Relaxed structures from a DFT study of C on As's site next to O on As's site in AlAs (F-43m)

They can include metastable forms and reference structures, such as a clean host or a free molecule. Learned potentials proposed many of the starting structures, and made any amorphous part.

A periodic cell (Al128As126CO, charge -2), relaxed in DD-r2SCAN (12.1% exact exchange):
256
Lattice="-11.335 11.335 11.335 11.335 -11.335 11.335 11.335 11.335 -11.335" pbc="T T T"
Al 11.271 11.159 -10.941
As 9.81 12.716 -9.8
O 11.919 10.241 -9.492
Al 11.041 9.038 -8.392
Al 8.676 11.139 -8.215
As 12.643 7.306 -7.232
As 7.15 7.179 -7.067
C 9.861 9.98 -7.09
As 7.101 12.704 -7.071
Al 11.08 11.129 -5.971
Al 8.745 8.786 -5.938
Al 11.345 5.796 -5.754
Al 5.718 5.728 -5.683
Al 14.141 8.519 -5.718
Al 8.491 14.144 -5.66
Al 5.664 17.001 -5.66
Al 5.666 11.341 -5.645
As 9.898 7.19 -4.355
As 12.663 9.942 -4.361
As 7.092 4.272 -4.263
As 12.736 4.318 -4.31
As 15.567 7.1 -4.275
As 7.145 9.904 -4.329
As 9.93 12.676 -4.338
As 18.416 4.246 -4.242
As 4.252 7.081 -4.248
As 4.237 12.76 -4.236
Al 11.343 2.881 -2.871
Al 8.522 5.738 -2.906
Al 14.165 5.683 -2.853
Al 5.713 8.514 -2.885
Al 11.341 8.516 -2.889
Al 8.495 11.338 -2.876
Al 5.681 2.847 -2.835
Al 17 2.828 -2.824
Al 2.843 5.65 -2.822
Al 2.828 11.345 -2.819
Al 5.66 14.179 -2.828
Al 2.824 17.105 -2.731
As 9.921 4.3 -1.457
As 7.118 1.439 -1.429
As 12.746 1.441 -1.435
As 18.407 1.407 -1.399
As 4.238 4.222 -1.403
As 15.576 4.258 -1.423
As 1.419 7.072 -1.407
As 7.086 7.085 -1.432
As 12.747 7.102 -1.434
As 4.274 9.916 -1.439
As 9.912 9.915 -1.44
As 1.41 12.771 -1.404
As 7.088 12.751 -1.427
As 4.252 15.601 -1.408
As 1.365 1.242 -1.223
As 1.521 18.602 -1.239
Al 5.676 0.036 -0.013
Al 11.338 0.013 -0.006
Al 2.845 2.76 0.031
Al 14.168 2.839 0.002
Al 8.517 2.868 -0.022
Al 0.008 5.638 0.018
Al 5.67 5.651 -0.011
Al 11.338 5.686 -0.013
Al 16.995 5.668 0.002
Al 2.854 8.496 -0.012
Al 8.502 8.505 -0.014
Al 5.669 11.342 -0.005
Al 11.328 11.32 -0.017
Al 2.825 14.203 0.016
Al 17.031 -0.016 0.056
Al 19.816 2.794 0.053
Al 0.027 17.146 0.059
As 12.749 -1.419 1.418
As 4.143 1.264 1.439
As 9.921 1.434 1.41
As 15.576 1.415 1.425
As 1.408 4.206 1.423
As 7.055 4.214 1.421
As 12.747 4.261 1.416
As 18.401 4.25 1.428
As 4.255 7.071 1.417
As 9.903 7.078 1.42
As 1.428 9.921 1.402
As 7.082 9.917 1.418
As 12.749 9.916 1.418
As 9.925 12.739 1.419
As 4.251 12.766 1.416
As 1.411 15.634 1.425
As 18.465 -1.391 1.501
As -1.382 18.577 1.499
Al 2.456 -0.634 2.244
Al 11.337 -2.846 2.844
Al 17.013 -2.833 2.832
Al 8.497 -0.004 2.821
Al 5.586 2.739 2.787
Al 11.333 2.844 2.841
Al -2.825 5.648 2.84
Al 2.827 5.631 2.819
Al 8.478 5.648 2.833
Al 14.172 5.667 2.842
Al 0.011 8.495 2.818
Al 5.669 8.492 2.837
Al 11.328 8.496 2.838
Al 2.838 11.343 2.831
Al 8.495 11.337 2.841
Al -0.004 14.204 2.826
Al 5.654 14.2 2.84
Al -2.819 17.087 2.825
Al 2.79 17.121 2.823
Al 5.669 -2.847 2.862
Al 14.164 0.001 2.851
Al 0.012 2.744 2.857
Al 17.023 2.797 2.851
As 4.132 -1.424 4.113
As 1.402 1.143 4.06
As 7.064 1.4 4.233
As -1.415 4.219 4.245
As 4.211 4.18 4.232
As -4.247 7.08 4.249
As 1.419 7.071 4.237
As -1.403 9.924 4.231
As 1.419 12.77 4.238
As -1.415 15.631 4.233
As 4.217 15.644 4.232
As 7.113 -4.259 4.264
As 12.745 -4.274 4.277
As 9.924 -1.413 4.256
As 15.58 -1.418 4.259
As 12.751 1.438 4.272
As 15.593 4.24 4.255
As 9.913 4.257 4.266
As 7.075 7.069 4.266
As 12.751 7.086 4.263
As 4.257 9.92 4.256
As 9.913 9.916 4.264
As -4.253 12.764 4.255
As 7.076 12.764 4.259
Al 2.74 2.65 5.522
Al 5.577 -0.046 5.564
Al 0 5.636 5.649
Al 5.634 5.62 5.646
Al -2.813 8.499 5.65
Al 5.666 -5.659 5.669
Al 11.342 -5.707 5.713
Al 8.51 -2.839 5.681
Al 14.167 -2.834 5.675
Al 11.332 0.013 5.682
Al 8.478 2.821 5.657
Al 14.16 2.868 5.705
Al 11.329 5.682 5.698
Al 2.829 8.492 5.657
Al 8.502 8.493 5.694
Al -5.669 11.343 5.684
Al 0.01 11.346 5.657
Al 5.676 11.336 5.686
Al -2.821 14.201 5.65
Al 2.831 14.203 5.653
Al 8.508 14.155 5.695
As 7.05 -1.407 7.041
As 4.222 1.385 7.032
As 1.423 4.168 7.006
As 9.922 -4.266 7.108
As 12.747 -1.415 7.096
As 9.916 1.442 7.099
As 7.077 4.245 7.083
As -4.251 4.25 7.086
As 12.764 4.312 7.145
As -7.08 7.089 7.095
As -1.402 7.074 7.07
As 4.239 7.064 7.069
As 9.936 7.109 7.134
As -4.216 9.923 7.064
As 1.425 9.921 7.081
As 7.097 9.92 7.12
As -7.094 12.747 7.119
As 9.924 12.73 7.121
As -1.405 12.771 7.066
As 4.241 12.766 7.078
As 12.742 -7.147 7.155
Al 2.772 -0.027 8.419
Al -0.009 2.771 8.427
Al 2.814 5.612 8.45
Al 8.509 -5.695 8.526
Al 5.657 -2.832 8.479
Al 11.337 -2.84 8.516
Al 8.476 0.003 8.478
Al 5.638 2.807 8.462
Al 11.327 2.88 8.531
Al -2.818 5.656 8.494
Al 8.495 5.672 8.512
Al -5.624 8.496 8.482
Al 0.005 8.495 8.492
Al 5.65 8.49 8.501
Al -2.814 11.348 8.491
Al 2.841 11.342 8.508
Al 11.351 -8.61 8.62
Al 11.369 8.512 8.597
Al -8.499 11.316 8.574
Al 8.534 11.317 8.574
As 7.077 -4.253 9.912
As 4.225 -1.406 9.881
As 9.903 -1.41 9.91
As 1.408 1.395 9.893
As 7.08 1.434 9.908
As -1.398 4.211 9.882
As 4.236 4.229 9.898
As -4.221 7.075 9.912
As 1.422 7.056 9.891
As 7.058 7.078 9.921
As -6.993 9.917 9.883
As -1.406 9.919 9.913
As 4.26 9.922 9.937
As 9.913 -7.129 9.959
As 9.944 4.328 9.968
As 9.945 9.908 10.033
Al 2.832 -2.826 11.321
Al 8.496 -2.837 11.332
Al 5.652 0.005 11.311
Al 11.326 0.009 11.333
Al -2.82 2.82 11.326
Al 2.82 2.814 11.316
Al 8.504 2.868 11.331
Al 0.001 5.643 11.314
Al -5.64 5.66 11.336
Al 5.644 5.655 11.327
Al -2.829 8.506 11.341
Al 2.827 8.488 11.326
Al 8.455 8.488 11.37
Al -8.353 8.82 11.621
As 9.916 -4.258 12.747
As 7.074 -1.41 12.741
As 9.912 1.434 12.749
As 1.418 4.238 12.75
As -7.02 7.07 12.745
As -1.404 7.07 12.745
As -4.252 9.915 12.748
As 4.244 -4.243 12.752
As 4.252 1.424 12.75
As -4.223 4.238 12.753
As 7.095 4.285 12.757
As 4.24 7.081 12.755
Al 5.669 -2.832 14.171
Al 2.836 0.001 14.172
Al 8.495 0.01 14.163
Al 0.006 2.82 14.176
Al 5.674 2.855 14.167
Al -2.817 5.658 14.178
Al 2.832 5.661 14.175
As 4.252 -1.414 15.595
As 1.428 1.416 15.603
As -1.407 4.232 15.604
As 4.27 4.274 15.602
Al 2.832 -2.826 17.024
Al 0.008 -0.01 17.027
Al 2.851 2.839 17.026
As 1.42 -1.417 18.454

A periodic cell (Al128As126CO), relaxed in r2SCAN:
256
Lattice="-11.3574 11.3574 11.3574 11.3574 -11.3574 11.3574 11.3574 11.3574 -11.3574" pbc="T T T"
Al 11.326 9.077 -9.077
As 10.019 9.937 -7.184
As 7.112 7.111 -7.111
As 7.109 12.779 -7.097
O 13.112 6.752 -6.752
Al 11.719 5.822 -5.822
Al 14.048 8.17 -5.837
Al 5.69 5.687 -5.687
Al 8.591 8.504 -5.742
Al 5.693 11.354 -5.677
As 10.085 7.09 -4.384
As 12.78 9.808 -4.384
As 7.127 4.277 -4.276
As 12.819 4.267 -4.267
As 4.268 7.102 -4.263
As 15.594 7.061 -4.276
As 7.155 9.923 -4.299
As 4.267 12.782 -4.251
As 7.091 15.618 -4.246
Al 11.36 2.855 -2.854
Al 8.601 5.691 -2.916
Al 5.711 8.52 -2.863
Al 11.366 8.52 -2.855
Al 5.698 2.849 -2.849
Al 17.052 2.826 -2.826
Al 2.845 5.678 -2.841
Al 14.222 5.654 -2.81
Al 2.842 11.383 -2.816
Al 8.527 11.358 -2.845
Al 5.663 14.215 -2.817
Al 2.822 17.093 -2.794
As 7.151 7.091 -1.467
As 1.431 1.392 -1.392
As 7.09 1.417 -1.417
As 12.775 1.427 -1.427
As 18.472 1.41 -1.41
As 15.635 4.24 -1.395
As 4.271 4.26 -1.426
As 9.945 4.266 -1.429
As 12.781 7.093 -1.423
As 4.277 9.938 -1.433
As 9.945 9.934 -1.427
As 1.426 12.82 -1.377
As 7.095 12.782 -1.423
As 4.229 15.643 -1.392
As 1.434 18.545 -1.355
Al 5.642 0.003 -0.003
Al 11.348 0.002 -0.002
Al 17.038 -0.001 0.001
Al 2.856 2.824 -0.002
Al 8.511 2.84 -0.007
Al 14.194 2.832 0.011
Al 0.01 5.678 0.003
Al 5.707 5.677 -0.027
Al 11.36 5.68 0.002
Al 2.85 8.519 -0.009
Al 8.523 8.516 -0.006
Al 14.196 8.512 0.003
Al 5.674 11.367 0
Al 8.487 14.222 0.006
Al 0.03 17.074 -0.002
Al 2.822 14.272 0.079
Al 5.533 17.1 0.093
Al 0.249 -0.15 0.15
Al 2.557 20.139 0.238
C 1.389 -1.342 1.342
As 7.057 -1.428 1.428
As 12.775 -1.419 1.419
As 18.468 -1.415 1.415
As 4.173 1.334 1.439
As -1.343 1.369 1.385
As 9.923 1.415 1.421
As 15.619 1.415 1.427
As 7.069 4.227 1.422
As 1.424 4.252 1.415
As 12.772 4.255 1.426
As 4.275 7.094 1.401
As 9.928 7.088 1.424
As 1.42 9.936 1.415
As 7.097 9.94 1.414
As -1.413 12.784 1.424
As 4.248 12.789 1.428
As 7.046 15.658 1.424
As -1.338 18.542 1.421
As 4.025 18.534 1.54
As 1.423 15.742 1.55
Al 2.557 -0.238 2.576
Al 5.609 -2.845 2.845
Al 11.352 -2.84 2.841
Al 17.04 -2.829 2.83
Al 8.49 -0.014 2.836
Al 14.194 0.002 2.847
Al 19.892 0.034 2.813
Al -0.005 2.827 2.838
Al 5.619 2.78 2.825
Al 11.346 2.833 2.843
Al 17.042 2.842 2.841
Al -2.837 5.68 2.844
Al 2.841 5.676 2.827
Al 8.499 5.656 2.837
Al 14.196 5.679 2.843
Al -0.006 8.518 2.84
Al 5.68 8.515 2.835
Al 11.352 8.518 2.84
Al -2.834 11.364 2.842
Al 2.838 11.355 2.846
Al 8.51 11.367 2.837
Al 0.009 14.212 2.837
Al 5.653 14.221 2.844
Al -2.766 17.1 2.854
Al 2.69 17.194 3.187
As 4.025 -1.54 4.181
As 1.434 1.355 4.17
As 4.252 4.248 4.248
As 7.07 -4.255 4.256
As 12.778 -4.261 4.262
As 9.93 -1.419 4.259
As 15.62 -1.418 4.262
As 7.027 1.359 4.258
As 12.776 1.427 4.27
As 9.914 4.237 4.265
As -1.418 4.259 4.261
As 15.619 4.261 4.265
As -4.262 7.1 4.265
As 1.416 7.096 4.258
As 7.095 7.093 4.258
As 12.774 7.099 4.262
As -1.43 9.934 4.269
As 4.266 9.935 4.264
As 9.933 9.944 4.257
As -4.207 12.825 4.266
As 1.423 12.78 4.264
As 7.085 12.792 4.259
As 4.236 15.634 4.297
As -1.272 15.742 4.267
Al 5.533 -0.092 5.614
Al 0.03 0.002 5.641
Al 2.822 2.794 5.622
Al 5.7 -5.702 5.702
Al 11.357 -5.684 5.685
Al 8.501 -2.843 5.669
Al 14.197 -2.834 5.685
Al 11.351 0.001 5.682
Al -2.833 2.843 5.687
Al 8.475 2.8 5.669
Al 14.196 2.852 5.696
Al -5.684 5.685 5.691
Al -0.009 5.678 5.689
Al 5.674 5.667 5.672
Al 11.349 5.669 5.679
Al -2.858 8.52 5.701
Al 2.838 8.514 5.679
Al 8.521 8.513 5.678
Al 5.698 11.346 5.689
Al -5.65 11.385 5.681
Al 0.003 11.355 5.678
Al 2.865 14.167 5.704
Al -2.756 14.273 5.666
As 7.118 -7.114 7.114
As 12.778 -7.11 7.11
As 9.933 -4.254 7.094
As 7.046 -1.423 7.057
As 12.781 -1.403 7.111
As -1.404 1.402 7.084
As 4.229 1.392 7.072
As 9.928 1.42 7.1
As 1.422 4.233 7.074
As 7.091 4.246 7.097
As 12.78 4.283 7.125
As -7.106 7.109 7.109
As -1.444 7.092 7.121
As 4.261 7.093 7.097
As 9.94 7.097 7.098
As -4.288 9.935 7.131
As 1.415 9.931 7.102
As 7.127 9.937 7.119
As -7.087 12.784 7.098
As -1.412 12.787 7.092
As 4.278 12.753 7.118
Al 2.822 -0.079 8.443
Al 11.364 -8.542 8.542
Al 8.528 -5.68 8.525
Al 5.653 -2.844 8.494
Al 11.355 -2.834 8.516
Al 8.487 -0.005 8.493
Al -0.002 2.832 8.511
Al 5.663 2.817 8.5
Al 11.356 2.847 8.526
Al 2.839 5.662 8.505
Al 8.524 5.671 8.514
Al -0.011 8.514 8.525
Al 5.684 8.517 8.516
Al 11.353 8.52 8.531
Al 2.837 11.346 8.526
Al -8.501 11.359 8.533
Al -2.846 11.365 8.517
Al -2.882 5.688 8.557
Al -5.739 8.533 8.578
Al 8.562 11.354 8.55
As 9.949 -7.099 9.942
As 7.085 -4.259 9.923
As 12.779 -4.255 9.933
As 4.248 -1.428 9.926
As 9.923 -1.411 9.924
As 1.426 1.377 9.895
As 7.095 1.423 9.933
As -1.43 4.258 9.937
As 4.267 4.251 9.933
As 1.419 7.087 9.931
As 7.109 7.097 9.936
As -1.435 9.936 9.942
As 4.261 9.93 9.942
As 9.954 4.274 9.956
As -4.33 7.099 9.998
As -7.185 9.919 10.023
As 10.014 9.973 9.989
Al 8.51 -2.837 11.348
Al 5.674 0 11.348
Al 2.842 2.816 11.332
Al 8.535 8.545 11.324
Al 8.562 -8.55 11.36
Al 5.698 -5.689 11.369
Al -0.002 0.004 11.353
Al 11.355 0.005 11.353
Al 8.527 2.845 11.357
Al -0.006 5.676 11.357
Al 5.693 5.677 11.361
Al -2.868 8.522 11.372
Al 2.836 8.511 11.356
As 7.127 -7.119 12.778
As 4.266 -4.264 12.78
As 9.933 -4.257 12.771
As 1.42 -1.415 12.779
As 7.097 -1.414 12.775
As -1.434 1.434 12.769
As 4.277 1.433 12.777
As 1.423 4.246 12.761
As 7.155 4.299 12.792
As -1.428 7.099 12.776
As 4.263 7.095 12.775
Al 5.68 -2.834 14.2
Al 2.85 0.009 14.196
Al -0.003 2.842 14.192
Al 5.711 2.863 14.195
Al -2.856 5.688 14.201
Al 2.839 5.673 14.191
As 4.275 -1.401 15.621
As 1.422 1.425 15.613
As -1.424 4.263 15.612
As 4.268 4.263 15.613
Al 2.841 -2.827 17.039
Al 0.01 -0.003 17.037
Al -2.829 2.833 17.037
Al 2.845 2.841 17.037
As 1.424 -1.415 18.463
As -1.409 1.416 18.457

A periodic cell (Al128As126CO, charge -2), relaxed in r2SCAN:
256
Lattice="-11.3574 11.3574 11.3574 11.3574 -11.3574 11.3574 11.3574 11.3574 -11.3574" pbc="T T T"
Al 11.293 11.181 -10.964
As 9.83 12.741 -9.82
O 11.942 10.258 -9.512
Al 11.061 9.053 -8.407
Al 8.694 11.161 -8.232
As 12.667 7.321 -7.246
As 7.165 7.193 -7.081
C 9.88 9.999 -7.103
As 7.116 12.729 -7.085
Al 11.102 11.15 -5.983
Al 8.762 8.804 -5.949
Al 11.367 5.807 -5.765
Al 5.729 5.739 -5.695
Al 14.169 8.535 -5.729
Al 5.677 11.363 -5.657
Al 8.508 14.172 -5.671
Al 5.675 17.035 -5.671
As 9.917 7.204 -4.363
As 12.688 9.962 -4.37
As 7.106 4.28 -4.271
As 12.762 4.326 -4.319
As 18.452 4.255 -4.251
As 4.261 7.096 -4.256
As 15.598 7.114 -4.284
As 7.159 9.924 -4.337
As 9.95 12.7 -4.347
As 4.245 12.786 -4.245
Al 11.366 2.887 -2.877
Al 8.539 5.75 -2.912
Al 14.193 5.694 -2.858
Al 5.725 8.531 -2.89
Al 11.363 8.533 -2.895
Al 8.512 11.361 -2.882
Al 17.034 2.833 -2.83
Al 5.692 2.853 -2.841
Al 2.848 5.661 -2.828
Al 2.833 11.367 -2.825
Al 5.671 14.207 -2.833
Al 2.829 17.139 -2.737
As 9.941 4.309 -1.46
As 7.132 1.442 -1.432
As 12.772 1.444 -1.438
As 18.443 1.41 -1.402
As 4.247 4.23 -1.406
As 15.607 4.266 -1.426
As 1.422 7.086 -1.409
As 7.1 7.099 -1.435
As 12.772 7.117 -1.437
As 4.283 9.935 -1.442
As 9.931 9.935 -1.443
As 1.413 12.797 -1.407
As 7.102 12.776 -1.429
As 4.26 15.632 -1.41
As 1.367 1.245 -1.226
As 1.524 18.639 -1.241
Al 5.688 0.037 -0.013
Al 11.36 0.013 -0.006
Al 2.851 2.766 0.03
Al 14.196 2.844 0.002
Al 8.534 2.873 -0.023
Al 0.009 5.649 0.018
Al 5.682 5.663 -0.011
Al 11.36 5.698 -0.013
Al 17.028 5.679 0.003
Al 2.86 8.513 -0.012
Al 8.519 8.522 -0.014
Al 11.351 11.342 -0.017
Al 5.681 11.365 -0.005
Al 2.83 14.231 0.016
Al 17.065 -0.016 0.056
Al 19.855 2.799 0.053
Al 0.027 17.18 0.059
As 12.774 -1.422 1.421
As 4.151 1.267 1.442
As 9.941 1.437 1.413
As 15.607 1.418 1.427
As 1.411 4.214 1.426
As 7.069 4.223 1.423
As 12.773 4.27 1.419
As 18.438 4.258 1.431
As 4.263 7.085 1.42
As 9.923 7.093 1.422
As 1.431 9.94 1.404
As 7.096 9.937 1.421
As 12.774 9.936 1.421
As 4.26 12.791 1.419
As 9.945 12.764 1.422
As 1.414 15.664 1.428
As 18.502 -1.394 1.504
As -1.385 18.612 1.502
Al 2.461 -0.634 2.249
Al 11.359 -2.852 2.85
Al 17.047 -2.839 2.837
Al 8.514 -0.004 2.827
Al 5.597 2.745 2.792
Al 11.355 2.85 2.847
Al 2.833 5.642 2.825
Al -2.831 5.659 2.846
Al 8.495 5.659 2.838
Al 14.2 5.678 2.847
Al 0.011 8.512 2.824
Al 5.68 8.509 2.842
Al 11.351 8.513 2.844
Al 2.844 11.365 2.837
Al 8.512 11.359 2.846
Al -0.004 14.232 2.832
Al 5.665 14.228 2.845
Al -2.825 17.12 2.831
Al 2.795 17.154 2.828
Al 5.681 -2.853 2.868
Al 14.192 0.001 2.857
Al 0.012 2.749 2.863
Al 17.057 2.802 2.857
As 4.14 -1.426 4.122
As 1.405 1.144 4.068
As 7.078 1.402 4.241
As 4.22 4.188 4.24
As 1.421 7.084 4.245
As -1.406 9.944 4.239
As 1.421 12.795 4.246
As -1.418 15.661 4.242
As 4.225 15.675 4.24
As 7.127 -4.267 4.272
As 12.77 -4.282 4.285
As 9.944 -1.415 4.265
As 15.611 -1.421 4.268
As 12.777 1.441 4.28
As -1.417 4.227 4.254
As 15.624 4.248 4.263
As 9.933 4.266 4.274
As -4.255 7.094 4.258
As 7.089 7.083 4.274
As 12.777 7.1 4.272
As 4.265 9.94 4.264
As 9.933 9.936 4.272
As -4.261 12.789 4.263
As 7.09 12.789 4.268
Al 2.746 2.656 5.534
Al 5.589 -0.046 5.576
Al 5.677 -5.67 5.68
Al 11.365 -5.718 5.725
Al 8.527 -2.844 5.693
Al 14.195 -2.84 5.686
Al 11.354 0.013 5.693
Al 8.495 2.827 5.668
Al 14.188 2.874 5.716
Al 0 5.648 5.66
Al 5.645 5.631 5.657
Al 11.351 5.693 5.709
Al -2.818 8.516 5.661
Al 2.834 8.508 5.668
Al 8.519 8.51 5.705
Al -5.68 11.365 5.695
Al 0.011 11.368 5.668
Al 5.687 11.359 5.697
Al -2.826 14.229 5.662
Al 2.837 14.231 5.664
Al 8.525 14.184 5.706
As 4.23 1.388 7.046
As 1.426 4.177 7.019
As 9.942 -4.275 7.122
As 7.064 -1.41 7.055
As 12.772 -1.417 7.11
As 9.936 1.444 7.113
As -4.259 4.258 7.1
As 7.091 4.254 7.097
As -7.094 7.103 7.11
As -1.405 7.088 7.084
As 4.248 7.078 7.083
As 9.956 7.122 7.148
As -4.225 9.943 7.079
As 1.427 9.941 7.095
As 7.111 9.939 7.134
As -7.108 12.772 7.132
As -1.408 12.797 7.081
As 4.25 12.791 7.092
As 9.943 12.755 7.135
As 12.767 -7.161 7.169
As 12.789 4.32 7.159
Al 2.778 -0.027 8.436
Al -0.009 2.776 8.444
Al 8.525 -5.707 8.542
Al 5.668 -2.838 8.495
Al 11.36 -2.845 8.533
Al 8.493 0.003 8.495
Al 5.649 2.813 8.479
Al 11.35 2.885 8.548
Al 2.82 5.623 8.467
Al -2.824 5.667 8.511
Al 8.512 5.684 8.529
Al -5.636 8.513 8.499
Al 0.005 8.512 8.509
Al 5.661 8.507 8.517
Al -2.82 11.37 8.508
Al 2.846 11.364 8.525
Al 11.373 -8.626 8.637
Al 11.392 8.529 8.613
Al -8.516 11.339 8.59
Al 8.55 11.339 8.59
As 7.091 -4.261 9.932
As 4.234 -1.409 9.9
As 9.923 -1.413 9.929
As 1.41 1.398 9.913
As 7.094 1.436 9.927
As -1.401 4.219 9.902
As 4.245 4.237 9.917
As -4.23 7.089 9.932
As 1.425 7.07 9.911
As 7.072 7.092 9.94
As -7.007 9.937 9.904
As -1.409 9.939 9.933
As 9.933 -7.143 9.979
As 9.963 4.336 9.988
As 4.268 9.942 9.957
As 9.964 9.927 10.052
Al 2.837 -2.832 11.343
Al 5.663 0.005 11.333
Al -2.826 2.825 11.348
Al 2.825 2.82 11.338
Al 0.001 5.654 11.337
Al 5.656 5.667 11.349
Al 2.833 8.505 11.349
Al 8.513 -2.843 11.354
Al 11.348 0.009 11.356
Al 8.521 2.874 11.353
Al -5.652 5.672 11.359
Al -2.835 8.523 11.363
Al 8.472 8.505 11.393
Al -8.372 8.838 11.644
As 4.253 -4.251 12.777
As 9.935 -4.266 12.773
As 7.088 -1.413 12.766
As 4.26 1.426 12.775
As 9.932 1.436 12.774
As -4.232 4.247 12.778
As 1.421 4.246 12.775
As 7.109 4.294 12.783
As -7.035 7.085 12.771
As -1.407 7.084 12.77
As 4.249 7.095 12.78
As -4.261 9.935 12.773
Al 5.68 -2.838 14.2
Al 2.841 0.001 14.2
Al 8.511 0.01 14.191
Al 0.006 2.826 14.204
Al 5.686 2.86 14.195
Al -2.823 5.669 14.206
Al 2.837 5.672 14.203
As 4.261 -1.417 15.626
As 1.431 1.419 15.634
As -1.409 4.24 15.635
As 4.279 4.283 15.632
Al 2.838 -2.832 17.058
Al 0.008 -0.01 17.06
Al 2.856 2.845 17.059
As 1.422 -1.419 18.491
